Relaxed structures: BiO2

In BiO2, one O atom in 32 (2-fold site) was replaced by N or F. All runs used one cell of 48 atoms, in which the atoms and the lattice relaxed.

BiO2 (Pnna), relaxed in r2SCAN:
{"group": "Pnna", "cell": {"a": 5.804, "b": 12.076, "c": 5.097}, "sites": [["Bi", "4c", 0.25, 0, 0.2237], ["Bi", "4d", 0.1317, 0.25, 0.75], ["O", "8e", 0.0758, 0.0952, 0.9259], ["O", "8e", 0.128, 0.6791, 0.0046]]}

BiO2 (Pnna), relaxed in PBEsol:
{"group": "Pnna", "cell": {"a": 5.81, "b": 11.987, "c": 5.111}, "sites": [["Bi", "4c", 0.25, 0, 0.2276], ["Bi", "4d", 0.1348, 0.25, 0.75], ["O", "8e", 0.0731, 0.0953, 0.9282], ["O", "8e", 0.1254, 0.6758, 0.0043]]}

N substituting for O (2-fold site) in BiO2 (Pnna), 1 in 32, spin-polarized, relaxed in r2SCAN:
48
Lattice="-5.7647 0.0189 -5.1133 5.767 -0.0147 -5.116 0.0339 -12.0971 0.005" pbc="T T T"
Bi -0.785 -3.025 -8.945
Bi 1.614 -6.066 -8.783
O -2.314 -7.162 -8.056
O -0.339 -4.907 -8.11
O 0.966 -2.27 -7.96
O -0.534 -9.923 -7.828
O 2.354 -9.924 -7.5
O -1.941 -2.218 -7.413
O 0.572 -7.187 -7.287
O -3.184 -4.874 -7.268
O 2.528 -4.931 -7.201
Bi -1.295 -5.997 -6.537
Bi 0.805 -9.08 -6.391
Bi -3.634 -3.003 -6.407
Bi 2.115 -3.045 -6.387
Bi -1.526 -12.03 -6.252
Bi 4.238 -12.074 -6.238
O 0.406 -10.947 -5.539
O -3.444 -1.077 -5.546
O 2.317 -1.124 -5.525
N -5.325 -3.967 -5.415
O -0.85 -8.262 -5.318
O 4.918 -8.267 -5.311
O 0.495 -3.866 -5.348
O 2.03 -8.268 -4.897
O -3.735 -8.239 -4.887
O -2.386 -3.853 -4.881
O 3.374 -3.884 -4.891
O -2.477 -10.922 -4.681
O 3.282 -10.948 -4.676
O -0.575 -1.102 -4.71
O 5.2 -1.114 -4.697
Bi -4.406 -12.055 -3.978
Bi 1.349 -12.086 -3.971
Bi -0.771 -3.024 -3.853
Bi -2.074 -9.063 -3.818
Bi 3.684 -9.082 -3.818
Bi 1.591 -6.018 -3.694
O -0.349 -4.888 -2.986
O -2.301 -7.164 -2.936
O 0.937 -2.232 -2.845
O -0.527 -9.914 -2.717
O 2.356 -9.923 -2.37
O -1.923 -2.26 -2.271
O 0.579 -7.156 -2.149
Bi -1.282 -6.003 -1.387
Bi 0.802 -9.066 -1.278
O 0.401 -10.933 -0.417

N substituting for O (2-fold site) in BiO2 (Pnna), 1 in 32, spin-polarized, relaxed in PBEsol:
48
Lattice="-5.7875 0.0335 -5.1371 5.7841 -0.0184 -5.1333 0.0535 -11.9789 0.0179" pbc="T T T"
Bi -0.791 -2.999 -8.974
Bi 1.563 -5.995 -8.833
O -0.339 -4.846 -8.065
O -2.393 -7.098 -8.048
O 0.882 -2.166 -7.892
O -0.609 -9.865 -7.745
O 2.289 -9.869 -7.637
O -2.041 -2.14 -7.528
O -3.193 -4.804 -7.355
O 0.503 -7.131 -7.347
O 2.536 -4.867 -7.27
Bi -1.358 -5.937 -6.523
Bi 0.838 -8.98 -6.408
Bi -3.687 -2.979 -6.428
Bi 2.104 -3.01 -6.406
Bi 4.325 -11.974 -6.265
Bi -1.47 -11.926 -6.292
O 0.436 -10.829 -5.52
O -3.387 -1.087 -5.531
O 2.401 -1.138 -5.491
N -5.289 -4.029 -5.349
O 0.573 -3.894 -5.261
O -0.724 -8.092 -5.218
O 5.058 -8.103 -5.207
O -3.628 -8.052 -5.016
O 2.162 -8.109 -5.024
O -2.335 -3.881 -4.976
O 3.475 -3.922 -5.014
O -0.508 -1.108 -4.769
O -2.463 -10.786 -4.747
O 3.32 -10.833 -4.725
O 5.294 -1.137 -4.748
Bi 1.416 -11.959 -3.952
Bi -4.352 -11.927 -3.966
Bi -0.791 -2.986 -3.86
Bi -2.05 -8.951 -3.828
Bi 3.73 -8.987 -3.826
Bi 1.55 -5.973 -3.731
O -2.368 -7.09 -2.912
O -0.336 -4.811 -2.93
O 0.846 -2.128 -2.755
O -0.601 -9.86 -2.611
O 2.289 -9.874 -2.483
O -2.03 -2.149 -2.378
O 0.515 -7.1 -2.187
Bi -1.32 -5.93 -1.353
Bi 0.834 -8.966 -1.274
O 0.432 -10.812 -0.365

F substituting for O (2-fold site) in BiO2 (Pnna), 1 in 32, relaxed in r2SCAN:
48
Lattice="-5.7963 -0.0162 -5.1242 5.8226 -0.0138 -5.1544 -0.0024 -12.1195 -0.0349" pbc="T T T"
Bi -0.817 -3.04 -8.948
Bi 1.596 -6.116 -8.829
O -2.368 -7.221 -8.137
O -0.363 -4.911 -8.138
O 0.922 -2.318 -7.995
O -0.59 -9.95 -7.844
O 2.323 -9.948 -7.583
O -2.024 -2.103 -7.585
O -3.234 -4.92 -7.367
O 0.536 -7.213 -7.342
O 2.547 -4.96 -7.278
Bi -1.37 -6.071 -6.615
Bi -3.607 -2.994 -6.483
Bi 0.785 -9.111 -6.447
Bi 2.152 -3.063 -6.445
Bi 4.271 -12.119 -6.314
Bi -1.542 -12.027 -6.298
O 0.398 -10.964 -5.571
O 2.397 -1.158 -5.534
O -3.371 -1.094 -5.496
O 4.948 -8.309 -5.352
O -0.862 -8.29 -5.329
F -5.282 -3.991 -5.304
O 0.638 -3.883 -5.27
O 3.571 -3.898 -5.056
O 2.042 -8.298 -4.987
O -2.294 -3.905 -5.023
O -3.769 -8.285 -4.947
O 5.369 -1.241 -4.873
O -0.5 -1.139 -4.814
O -2.51 -10.969 -4.696
O 3.329 -11.014 -4.714
Bi -4.426 -0.017 -3.992
Bi 1.359 -0.027 -4.01
Bi 3.674 -9.116 -3.881
Bi -0.783 -3.033 -3.88
Bi -2.121 -9.104 -3.847
Bi 1.515 -6.052 -3.727
O -2.37 -7.198 -2.963
O -0.36 -4.894 -2.946
O 0.803 -2.176 -2.76
O -0.601 -9.955 -2.703
O 2.311 -9.947 -2.439
O -2.073 -2.205 -2.419
O 0.529 -7.204 -2.182
Bi -1.355 -6.056 -1.428
Bi 0.772 -9.106 -1.3
O 0.381 -10.977 -0.432

F substituting for O (2-fold site) in BiO2 (Pnna), 1 in 32, relaxed in PBEsol:
48
Lattice="-5.8185 -0.0144 -5.1312 5.8511 -0.0034 -5.1686 -0.0113 -12.0375 -0.0209" pbc="T T T"
Bi -0.825 -3 -8.97
Bi 1.533 -6.108 -8.855
O -0.373 -4.861 -8.113
O 0.813 -2.198 -7.871
O -0.709 -9.92 -7.708
O 2.212 -9.923 -7.723
O -2.149 -2.005 -7.732
O 0.446 -7.179 -7.37
O 2.534 -4.919 -7.339
Bi -1.436 -6.021 -6.608
Bi -3.612 -2.958 -6.519
Bi 2.154 -3.033 -6.455
Bi 0.792 -9.043 -6.439
Bi -1.472 -11.968 -6.3
Bi 4.361 -0.009 -6.318
O 0.41 -10.875 -5.501
O 2.5 -1.157 -5.523
O -3.307 -1.13 -5.484
O -0.77 -8.154 -5.213
O 5.072 -8.169 -5.228
F -5.149 -3.949 -5.209
O -2.203 -3.894 -5.177
O 3.703 -3.903 -5.194
O -3.691 -8.165 -5.056
O 2.15 -8.155 -5.107
O 0.743 -3.901 -5.139
O 5.474 -1.235 -4.902
O 3.351 -10.919 -4.764
O -0.398 -1.16 -4.838
O -2.511 -10.9 -4.741
Bi -4.383 -0.033 -3.978
Bi 1.459 -0.025 -3.993
Bi -2.128 -9.045 -3.851
Bi 3.692 -9.038 -3.879
Bi -0.788 -3.008 -3.876
Bi 1.438 -6.024 -3.751
O 3.351 -7.159 -2.984
O -2.477 -7.184 -2.92
O -0.404 -4.868 -2.92
O -0.723 -9.932 -2.567
O 2.201 -9.92 -2.568
O 0.728 -2.105 -2.639
O -2.169 -2.132 -2.53
O 2.544 -4.84 -2.302
O 0.444 -7.17 -2.193
Bi -1.435 -6.025 -1.402
Bi 0.771 -9.043 -1.288
O 0.392 -10.9 -0.376
